Relaxed structures: P3221 SiO2(10-10) on R-3m NaN3(01-12)

3 cells of SiO2(10-10) on 4 of NaN3(01-12), with [0001] along [01-1-1]; the film is strained by +1.8% and −2.9% in the plane and +0.1% along its normal. The learned potential PET-MAD placed the film on the substrate, for up to three pairs of terminations. DFT then relaxed up to 6 Å on each side of the interface, with the rest of the substrate held and the rest of the film rigid, and the same atoms of each slab alone.

The interface (84 N, 28 Na, 90 O and 45 Si atoms), relaxed in r2SCAN+rVV10:
247
Lattice="0 5.4821 0 -14.2058 0 0 0 0 53.76" pbc="T T F"
N -12.444 2.361 6.628
N -8.893 2.361 6.628
N -5.342 2.361 6.628
N -1.79 2.361 6.628
N -12.44 1.232 6.921
N -8.888 1.232 6.921
N -5.337 1.232 6.921
N -1.785 1.232 6.921
Na -10.665 3.949 6.963
Na -7.113 3.949 6.963
Na -3.562 3.949 6.963
Na -0.01 3.949 6.963
N -12.436 0.091 7.216
N -8.884 0.091 7.216
N -5.333 0.091 7.216
N -1.782 0.091 7.216
N -10.665 3.57 9.404
N -7.114 3.57 9.404
N -3.562 3.57 9.404
N -0.011 3.57 9.404
Na -12.434 5.209 9.739
Na -8.883 5.209 9.739
Na -5.331 5.209 9.739
Na -1.78 5.209 9.739
N -10.659 2.465 9.787
N -7.107 2.465 9.787
N -3.556 2.465 9.787
N -0.004 2.465 9.787
N -14.203 1.359 10.175
N -10.652 1.359 10.175
N -7.1 1.359 10.175
N -3.549 1.359 10.175
N -12.43 4.715 12.18
N -8.879 4.715 12.18
N -5.327 4.715 12.18
N -1.776 4.715 12.18
Na -10.654 0.881 12.621
Na -7.103 0.881 12.621
Na -3.551 0.881 12.621
Na 0 0.881 12.621
N -12.43 3.622 12.621
N -8.879 3.622 12.621
N -5.327 3.622 12.621
N -1.776 3.622 12.621
N -12.43 2.528 13.062
N -8.879 2.528 13.062
N -5.327 2.528 13.062
N -1.776 2.528 13.062
N -10.654 0.383 15.032
N -7.103 0.383 15.032
N -3.551 0.383 15.032
N 0 0.383 15.032
Na -12.43 2.031 15.473
Na -8.879 2.031 15.473
Na -5.327 2.031 15.473
Na -1.776 2.031 15.473
N -10.654 4.772 15.473
N -7.103 4.772 15.473
N -3.551 4.772 15.473
N 0 4.772 15.473
N -10.654 3.679 15.914
N -7.103 3.679 15.914
N -3.551 3.679 15.914
N 0 3.679 15.914
N -12.43 1.534 17.885
N -8.879 1.534 17.885
N -5.327 1.534 17.885
N -1.776 1.534 17.885
N -12.43 0.44 18.326
N -8.879 0.44 18.326
N -5.327 0.44 18.326
N -1.776 0.44 18.326
Na -10.654 3.181 18.326
Na -7.103 3.181 18.326
Na -3.552 3.181 18.326
Na 0 3.181 18.326
N -12.43 4.829 18.767
N -8.879 4.829 18.767
N -5.327 4.829 18.767
N -1.776 4.829 18.767
N -14.192 2.759 20.703
N -10.669 2.766 20.744
N -3.55 2.568 20.781
N -7.081 2.701 20.851
N -0.138 1.627 20.989
N -10.522 1.669 21.131
Na -12.523 4.52 21.13
Na -1.773 4.235 21.236
Na -8.85 4.359 21.187
Na -5.303 4.386 21.222
N -0.281 0.507 21.276
N -3.568 1.536 21.333
N -10.38 0.575 21.53
N -7.055 1.697 21.461
N -3.596 0.503 21.895
N -7.027 0.696 22.079
N -12.481 1.602 23.326
N -12.609 2.755 23.352
N -12.763 3.926 23.376
N -9.391 3.506 23.512
N -4.841 3.516 23.488
N -1.866 2.505 23.734
Na -10.976 0.005 23.935
Na -3.391 0.091 24.329
N -9.496 2.738 24.348
N -4.835 2.795 24.366
Na -7.166 1.095 24.622
N -1.105 2.295 24.561
Na -13.802 5.219 25.023
N -9.607 1.87 25.184
N -4.87 1.956 25.238
N -0.261 2.008 25.347
O -6.61 4.844 25.621
O -1.841 5.034 25.758
O -11.72 5.223 25.936
O -7.613 2.67 26.705
O -2.856 2.805 26.75
O -12.344 2.768 26.759
Si -9.174 2.324 26.884
Si -4.364 2.336 26.934
Si -13.863 2.331 26.953
Si -6.741 4.074 26.967
Si -11.541 4.178 27.073
Si -1.954 4.163 27.059
O -10.001 3.619 27.29
O -5.299 3.488 27.506
O -0.515 3.542 27.552
O -4.51 0.952 27.724
O -13.98 0.95 27.77
O -9.36 1.028 27.797
O -7.387 4.801 28.272
O -2.574 4.795 28.417
O -12.05 4.697 28.537
Si -8.364 0.405 28.936
Si -13.063 0.377 28.996
Si -3.606 0.401 28.97
O -7.501 1.631 29.549
O -12.235 1.646 29.56
O -2.795 1.667 29.559
O -9.275 5.232 30.092
O -4.56 5.247 30.102
O -14.043 5.271 30.135
O -10.196 2.834 30.717
O -5.468 2.838 30.713
O -0.728 2.836 30.714
Si -11.675 2.241 30.943
Si -6.944 2.235 30.938
Si -2.204 2.241 30.944
Si -14.04 4.083 31.229
Si -9.305 4.083 31.229
Si -4.57 4.083 31.229
O -12.57 3.474 31.463
O -7.835 3.474 31.463
O -3.099 3.474 31.463
O -11.676 1.042 32.028
O -6.941 1.042 32.028
O -2.206 1.042 32.028
O -9.835 4.702 32.619
O -5.1 4.702 32.619
O -0.364 4.702 32.619
Si -10.754 0.419 33.194
Si -6.019 0.419 33.194
Si -1.284 0.419 33.194
O -9.839 1.622 33.772
O -5.104 1.622 33.772
O -0.369 1.622 33.772
O -11.674 5.276 34.36
O -6.939 5.276 34.36
O -2.204 5.276 34.36
O -12.57 2.845 34.929
O -7.835 2.845 34.929
O -3.1 2.845 34.929
Si -14.042 2.237 35.162
Si -9.306 2.237 35.162
Si -4.571 2.237 35.162
Si -11.673 4.083 35.453
Si -6.938 4.083 35.453
Si -2.202 4.083 35.453
O -10.202 3.474 35.687
O -5.467 3.474 35.687
O -0.732 3.474 35.687
O -14.044 1.042 36.252
O -9.309 1.042 36.252
O -4.573 1.042 36.252
O -12.202 4.702 36.843
O -7.467 4.702 36.843
O -2.732 4.702 36.843
Si -13.122 0.419 37.419
Si -8.386 0.419 37.419
Si -3.651 0.419 37.419
O -12.207 1.622 37.996
O -7.472 1.622 37.996
O -2.737 1.622 37.996
O -14.042 5.276 38.585
O -9.307 5.276 38.585
O -4.571 5.276 38.585
O -10.203 2.845 39.153
O -5.468 2.845 39.153
O -0.732 2.845 39.153
Si -11.674 2.237 39.387
Si -6.939 2.237 39.387
Si -2.203 2.237 39.387
Si -14.04 4.083 39.678
Si -9.305 4.083 39.678
Si -4.57 4.083 39.678
O -12.57 3.474 39.912
O -7.835 3.474 39.912
O -3.099 3.474 39.912
O -11.676 1.042 40.477
O -6.941 1.042 40.477
O -2.206 1.042 40.477
O -9.844 4.694 41.068
O -5.109 4.694 41.068
O -0.373 4.694 41.068
Si -10.769 0.404 41.644
Si -6.034 0.404 41.644
Si -1.299 0.404 41.644
O -9.854 1.583 42.263
O -5.119 1.583 42.263
O -0.384 1.583 42.263
O -11.707 5.258 42.797
O -6.972 5.258 42.797
O -2.237 5.258 42.797
O -12.564 2.807 43.36
O -7.828 2.807 43.36
O -3.093 2.807 43.36
Si -14.045 2.232 43.627
Si -9.309 2.232 43.627
Si -4.574 2.232 43.627
Si -11.69 4.061 43.881
Si -6.955 4.061 43.881
Si -2.22 4.061 43.881
O -10.208 3.479 44.122
O -5.473 3.479 44.122
O -0.738 3.479 44.122
O -13.987 1.077 44.771
O -9.251 1.077 44.771
O -4.516 1.077 44.771
O -12.274 4.659 45.264
O -7.539 4.659 45.264
O -2.804 4.659 45.264
Si -12.907 0.534 45.847
Si -8.172 0.534 45.847
Si -3.436 0.534 45.847
O -12.501 1.208 47.13
O -7.765 1.208 47.13
O -3.03 1.208 47.13

The strained slab of P3221 SiO2(10-10) alone (90 O and 45 Si atoms), relaxed in r2SCAN+rVV10:
135
Lattice="0 5.4821 0 -14.2058 0 0 0 0 34.56" pbc="T T F"
O -6.625 5.472 6.662
O -13.191 5.443 6.933
O -1.476 0.091 7.015
O -8.396 3.281 7.017
O -13.204 2.575 7.125
O -3.663 3.605 7.101
Si -0.211 1.338 7.412
O -1.365 2.733 7.466
O -10.977 3.674 7.53
Si -7.193 4.364 7.543
Si -12.673 4.05 7.602
Si -2.099 4.168 7.596
Si -9.674 2.864 7.827
Si -4.656 2.652 7.875
O -6.095 3.209 8.137
O -4.325 1.253 8.543
O -9.574 1.594 8.79
O -8.023 4.854 8.915
O -0.115 1.147 9.013
O -2.636 4.656 9.12
O -12.688 4.47 9.213
Si -3.518 0.388 9.73
Si -8.619 0.601 9.762
Si -13.239 0.378 9.878
O -12.123 1.467 10.369
O -7.515 1.61 10.373
O -2.706 1.596 10.4
O -4.521 5.203 10.845
O -9.392 5.32 10.971
O -14.087 5.379 11.148
O -10.209 2.846 11.508
O -5.481 2.841 11.52
O -0.724 2.847 11.523
Si -11.688 2.21 11.74
Si -6.95 2.223 11.756
Si -2.184 2.233 11.773
Si -14.042 4.078 12.054
Si -9.307 4.078 12.054
Si -4.572 4.078 12.054
O -12.572 3.469 12.288
O -7.837 3.469 12.288
O -3.101 3.469 12.288
O -11.678 1.037 12.853
O -6.943 1.037 12.853
O -2.208 1.037 12.853
O -9.837 4.697 13.444
O -5.101 4.697 13.444
O -0.366 4.697 13.444
Si -10.756 0.414 14.02
Si -6.021 0.414 14.02
Si -1.285 0.414 14.02
O -9.841 1.616 14.597
O -5.106 1.616 14.597
O -0.371 1.616 14.597
O -11.676 5.27 15.186
O -6.941 5.27 15.186
O -2.206 5.27 15.186
O -12.572 2.84 15.754
O -7.837 2.84 15.754
O -3.102 2.84 15.754
Si -14.043 2.231 15.987
Si -9.308 2.231 15.987
Si -4.573 2.231 15.987
Si -11.675 4.078 16.279
Si -6.939 4.078 16.279
Si -2.204 4.078 16.279
O -10.204 3.469 16.512
O -5.469 3.469 16.512
O -0.734 3.469 16.512
O -14.046 1.037 17.078
O -9.31 1.037 17.078
O -4.575 1.037 17.078
O -12.204 4.697 17.669
O -7.469 4.697 17.669
O -2.734 4.697 17.669
Si -13.124 0.414 18.244
Si -8.388 0.414 18.244
Si -3.653 0.414 18.244
O -12.209 1.616 18.821
O -7.474 1.616 18.821
O -2.738 1.616 18.821
O -14.044 5.27 19.41
O -9.309 5.27 19.41
O -4.573 5.27 19.41
O -10.205 2.84 19.978
O -5.469 2.84 19.978
O -0.734 2.84 19.978
Si -11.676 2.231 20.212
Si -6.941 2.231 20.212
Si -2.205 2.231 20.212
Si -14.042 4.078 20.503
Si -9.307 4.078 20.503
Si -4.572 4.078 20.503
O -12.572 3.469 20.737
O -7.837 3.469 20.737
O -3.101 3.469 20.737
O -11.678 1.037 21.302
O -6.943 1.037 21.302
O -2.208 1.037 21.302
O -9.846 4.689 21.893
O -5.11 4.689 21.893
O -0.375 4.689 21.893
Si -10.771 0.399 22.469
Si -6.036 0.399 22.469
Si -1.3 0.399 22.469
O -9.856 1.578 23.088
O -5.121 1.578 23.088
O -0.386 1.578 23.088
O -11.709 5.253 23.622
O -6.974 5.253 23.622
O -2.239 5.253 23.622
O -12.566 2.801 24.185
O -7.83 2.801 24.185
O -3.095 2.801 24.185
Si -14.046 2.227 24.453
Si -9.311 2.227 24.453
Si -4.576 2.227 24.453
Si -11.692 4.056 24.706
Si -6.957 4.056 24.706
Si -2.221 4.056 24.706
O -10.21 3.474 24.947
O -5.475 3.474 24.947
O -0.739 3.474 24.947
O -13.989 1.072 25.596
O -9.253 1.072 25.596
O -4.518 1.072 25.596
O -12.276 4.653 26.09
O -7.541 4.653 26.09
O -2.805 4.653 26.09
Si -12.909 0.529 26.672
Si -8.174 0.529 26.672
Si -3.438 0.529 26.672
O -12.502 1.203 27.956
O -7.767 1.203 27.956
O -3.032 1.203 27.956

The interface (84 N, 28 Na, 90 O and 45 Si atoms), relaxed in r2SCAN+rVV10:
247
Lattice="0 5.4821 0 -14.2058 0 0 0 0 53.76" pbc="T T F"
N -12.444 2.361 6.902
N -8.893 2.361 6.902
N -5.342 2.361 6.902
N -1.79 2.361 6.902
N -12.44 1.232 7.195
N -8.888 1.232 7.195
N -5.337 1.232 7.195
N -1.785 1.232 7.195
Na -10.665 3.949 7.237
Na -7.113 3.949 7.237
Na -3.562 3.949 7.237
Na -0.01 3.949 7.237
N -12.436 0.091 7.49
N -8.884 0.091 7.49
N -5.333 0.091 7.49
N -1.782 0.091 7.49
N -10.665 3.57 9.678
N -7.114 3.57 9.678
N -3.562 3.57 9.678
N -0.011 3.57 9.678
Na -12.434 5.209 10.013
Na -8.883 5.209 10.013
Na -5.331 5.209 10.013
Na -1.78 5.209 10.013
N -10.659 2.465 10.061
N -7.107 2.465 10.061
N -3.556 2.465 10.061
N -0.004 2.465 10.061
N -14.203 1.359 10.449
N -10.652 1.359 10.449
N -7.1 1.359 10.449
N -3.549 1.359 10.449
N -12.43 4.715 12.454
N -8.879 4.715 12.454
N -5.327 4.715 12.454
N -1.776 4.715 12.454
Na -10.654 0.881 12.895
Na -7.103 0.881 12.895
Na -3.551 0.881 12.895
Na 0 0.881 12.895
N -12.43 3.622 12.895
N -8.879 3.622 12.895
N -5.327 3.622 12.895
N -1.776 3.622 12.895
N -12.43 2.528 13.336
N -8.879 2.528 13.336
N -5.327 2.528 13.336
N -1.776 2.528 13.336
N -10.654 0.383 15.306
N -7.103 0.383 15.306
N -3.551 0.383 15.306
N 0 0.383 15.306
Na -12.43 2.031 15.747
Na -8.879 2.031 15.747
Na -5.327 2.031 15.747
Na -1.776 2.031 15.747
N -10.654 4.772 15.747
N -7.103 4.772 15.747
N -3.551 4.772 15.747
N 0 4.772 15.747
N -10.654 3.679 16.188
N -7.103 3.679 16.188
N -3.551 3.679 16.188
N 0 3.679 16.188
N -12.43 1.534 18.159
N -8.879 1.534 18.159
N -5.327 1.534 18.159
N -1.776 1.534 18.159
N -12.43 0.44 18.6
N -8.879 0.44 18.6
N -5.327 0.44 18.6
N -1.776 0.44 18.6
Na -10.654 3.181 18.6
Na -7.103 3.181 18.6
Na -3.552 3.181 18.6
Na 0 3.181 18.6
N -12.43 4.829 19.041
N -8.879 4.829 19.041
N -5.327 4.829 19.041
N -1.776 4.829 19.041
N -7.102 2.688 20.894
N -3.49 2.643 20.964
N -10.638 2.602 21.083
N -7.048 1.581 21.291
N -14.198 2.562 21.274
Na -8.748 4.351 21.428
N -10.7 1.518 21.527
N -3.476 1.579 21.463
Na -12.429 4.273 21.497
Na -5.301 4.304 21.461
Na -1.814 4.336 21.504
N -6.989 0.49 21.702
N -14.158 1.581 21.918
N -10.765 0.432 21.973
N -3.462 0.526 21.978
N -14.119 0.593 22.562
N -5.444 2.782 23.391
N -2.223 3.37 23.747
N -8.443 3.744 23.715
N -12.174 3.403 23.881
N -8.689 2.629 24
N -8.921 1.531 24.316
Na -10.296 5.18 24.3
N -5.828 2.442 24.398
N -2.006 2.691 24.624
N -11.88 2.723 24.75
Na -13.807 0.26 25.161
N -6.249 2.064 25.476
N -1.766 1.958 25.568
N -11.585 1.986 25.657
Na -7.907 5.341 25.813
Na -3.29 0.122 26.009
O -14.196 3.918 26.223
O -9.751 3.988 26.239
O -4.365 3.833 26.38
Si -10.426 2.737 26.875
Si -5.371 2.76 26.859
Si -0.782 2.76 26.879
O -9.546 1.444 27.376
O -0.017 1.401 27.387
O -4.749 1.358 27.455
O -6.522 3.271 27.914
O -11.405 3.118 28.13
O -1.804 3.189 28.076
O -7.565 0.141 28.451
O -2.809 0.119 28.577
O -12.252 0.15 28.569
Si -13.702 0.802 28.803
Si -9.033 0.778 28.761
Si -4.264 0.767 28.871
Si -11.37 4.393 29.122
Si -6.64 4.416 29.051
Si -1.857 4.407 29.137
O -9.892 5.008 29.305
O -5.212 5.07 29.42
O -0.421 5.085 29.371
O -9.01 1.929 29.897
O -13.7 2.014 29.877
O -4.241 1.996 29.913
O -7.218 3.783 30.414
O -2.402 3.819 30.533
O -11.885 3.848 30.553
Si -12.799 2.619 31.074
Si -8.102 2.589 31.054
Si -3.326 2.614 31.085
O -11.895 1.406 31.645
O -7.16 1.411 31.645
O -2.421 1.399 31.643
O -13.737 3.229 32.235
O -9.001 3.229 32.235
O -4.266 3.229 32.235
O -9.898 0.177 32.803
O -5.162 0.177 32.803
O -0.427 0.177 32.803
Si -11.369 0.786 33.036
Si -6.633 0.786 33.036
Si -1.898 0.786 33.036
Si -13.735 4.421 33.328
Si -9 4.421 33.328
Si -4.265 4.421 33.328
O -12.265 5.03 33.561
O -7.529 5.03 33.561
O -2.794 5.03 33.561
O -11.371 1.98 34.127
O -6.636 1.98 34.127
O -1.9 1.98 34.127
O -9.529 3.802 34.718
O -4.794 3.802 34.718
O -0.059 3.802 34.718
Si -10.449 2.603 35.293
Si -5.714 2.603 35.293
Si -0.978 2.603 35.293
O -9.534 1.401 35.87
O -4.799 1.401 35.87
O -0.064 1.401 35.87
O -11.369 3.229 36.459
O -6.634 3.229 36.459
O -1.898 3.229 36.459
O -12.265 0.177 37.027
O -7.53 0.177 37.027
O -2.795 0.177 37.027
Si -13.736 0.786 37.261
Si -9.001 0.786 37.261
Si -4.266 0.786 37.261
Si -11.368 4.421 37.552
Si -6.632 4.421 37.552
Si -1.897 4.421 37.552
O -9.897 5.03 37.786
O -5.162 5.03 37.786
O -0.426 5.03 37.786
O -13.739 1.98 38.351
O -9.003 1.98 38.351
O -4.268 1.98 38.351
O -11.897 3.802 38.942
O -7.162 3.802 38.942
O -2.426 3.802 38.942
Si -12.816 2.603 39.517
Si -8.081 2.603 39.517
Si -3.346 2.603 39.517
O -11.902 1.401 40.095
O -7.167 1.401 40.095
O -2.431 1.401 40.095
O -13.737 3.229 40.684
O -9.001 3.229 40.684
O -4.266 3.229 40.684
O -9.898 0.177 41.252
O -5.162 0.177 41.252
O -0.427 0.177 41.252
Si -11.369 0.786 41.485
Si -6.633 0.786 41.485
Si -1.898 0.786 41.485
Si -13.732 4.413 41.778
Si -8.997 4.413 41.778
Si -4.262 4.413 41.778
O -12.264 5.033 42.027
O -7.528 5.033 42.027
O -2.793 5.033 42.027
O -11.407 2.006 42.557
O -6.672 2.006 42.557
O -1.937 2.006 42.557
O -9.494 3.735 43.151
O -4.759 3.735 43.151
O -0.023 3.735 43.151
Si -10.473 2.598 43.74
Si -5.738 2.598 43.74
Si -1.003 2.598 43.74
O -9.805 1.322 44.433
O -5.07 1.322 44.433
O -0.335 1.322 44.433
O -11.365 3.381 44.86
O -6.63 3.381 44.86
O -1.895 3.381 44.86
O -13.126 5.127 45.661
O -8.391 5.127 45.661
O -3.656 5.127 45.661
Si -11.677 4.604 45.785
Si -6.942 4.604 45.785
Si -2.206 4.604 45.785
Si -14.086 0.969 45.999
Si -9.351 0.969 45.999
Si -4.615 0.969 45.999
O -10.653 0.022 46.55
O -5.918 0.022 46.55
O -1.183 0.022 46.55
O -13.549 2.15 46.811
O -8.813 2.15 46.811
O -4.078 2.15 46.811

The strained slab of P3221 SiO2(10-10) alone (90 O and 45 Si atoms), relaxed in r2SCAN+rVV10:
135
Lattice="0 5.4821 0 -14.2058 0 0 0 0 34.56" pbc="T T F"
O -9.614 3.629 7.002
O -13.946 3.881 7.458
O -4.391 3.922 7.549
Si -10.147 2.773 8.122
Si -5.208 2.906 8.312
Si -0.503 2.874 8.285
O -9.569 1.355 8.616
O -4.823 1.379 8.625
O -0.073 1.363 8.619
O -11.277 3.205 9.197
O -1.783 3.221 9.211
O -6.534 3.264 9.17
O -12.221 0.169 9.8
O -7.505 0.195 9.794
O -2.756 0.179 9.805
Si -13.706 0.743 9.998
Si -8.995 0.761 10.002
Si -4.241 0.751 9.998
Si -11.335 4.401 10.291
Si -6.614 4.438 10.298
Si -1.865 4.42 10.306
O -9.851 4.982 10.536
O -5.133 5.015 10.571
O -0.384 5.002 10.569
O -13.72 1.967 11.073
O -9.011 1.963 11.091
O -4.252 1.978 11.071
O -11.875 3.774 11.673
O -7.157 3.775 11.66
O -2.411 3.784 11.68
Si -8.074 2.583 12.25
Si -12.802 2.585 12.251
Si -3.332 2.587 12.251
O -11.889 1.383 12.832
O -7.152 1.387 12.83
O -2.419 1.384 12.831
O -13.715 3.22 13.421
O -8.979 3.22 13.421
O -4.244 3.22 13.421
O -9.876 0.168 13.989
O -5.14 0.168 13.989
O -0.405 0.168 13.989
Si -11.347 0.777 14.223
Si -6.611 0.777 14.223
Si -1.876 0.777 14.223
Si -13.713 4.412 14.514
Si -8.978 4.412 14.514
Si -4.243 4.412 14.514
O -12.243 5.021 14.747
O -7.507 5.021 14.747
O -2.772 5.021 14.747
O -11.349 1.972 15.313
O -6.614 1.972 15.313
O -1.878 1.972 15.313
O -9.507 3.793 15.904
O -4.772 3.793 15.904
O -0.037 3.793 15.904
Si -10.427 2.594 16.479
Si -5.691 2.594 16.479
Si -0.956 2.594 16.479
O -9.512 1.392 17.056
O -4.777 1.392 17.056
O -0.042 1.392 17.056
O -11.347 3.22 17.645
O -6.612 3.22 17.645
O -1.876 3.22 17.645
O -12.243 0.168 18.213
O -7.508 0.168 18.213
O -2.773 0.168 18.213
Si -13.714 0.777 18.447
Si -8.979 0.777 18.447
Si -4.244 0.777 18.447
Si -11.346 4.412 18.738
Si -6.61 4.412 18.738
Si -1.875 4.412 18.738
O -9.875 5.021 18.972
O -5.14 5.021 18.972
O -0.405 5.021 18.972
O -13.717 1.972 19.537
O -8.981 1.972 19.537
O -4.246 1.972 19.537
O -11.875 3.793 20.128
O -7.14 3.793 20.128
O -2.405 3.793 20.128
Si -12.794 2.594 20.704
Si -8.059 2.594 20.704
Si -3.324 2.594 20.704
O -11.88 1.392 21.281
O -7.144 1.392 21.281
O -2.409 1.392 21.281
O -13.715 3.22 21.87
O -8.979 3.22 21.87
O -4.244 3.22 21.87
O -9.876 0.168 22.438
O -5.14 0.168 22.438
O -0.405 0.168 22.438
Si -11.347 0.777 22.671
Si -6.611 0.777 22.671
Si -1.876 0.777 22.671
Si -13.71 4.405 22.964
Si -8.975 4.405 22.964
Si -4.24 4.405 22.964
O -12.242 5.024 23.213
O -7.506 5.024 23.213
O -2.771 5.024 23.213
O -11.385 1.998 23.743
O -6.65 1.998 23.743
O -1.915 1.998 23.743
O -9.472 3.726 24.337
O -4.737 3.726 24.337
O -0.001 3.726 24.337
Si -10.451 2.589 24.926
Si -5.716 2.589 24.926
Si -0.981 2.589 24.926
O -9.783 1.314 25.619
O -5.048 1.314 25.619
O -0.313 1.314 25.619
O -11.343 3.372 26.046
O -6.608 3.372 26.046
O -1.873 3.372 26.046
O -13.104 5.118 26.847
O -8.369 5.118 26.847
O -3.634 5.118 26.847
Si -11.655 4.595 26.971
Si -6.92 4.595 26.971
Si -2.184 4.595 26.971
Si -14.064 0.961 27.185
Si -9.329 0.961 27.185
Si -4.593 0.961 27.185
O -10.632 0.013 27.737
O -5.896 0.013 27.737
O -1.161 0.013 27.737
O -13.527 2.141 27.997
O -8.791 2.141 27.997
O -4.056 2.141 27.997
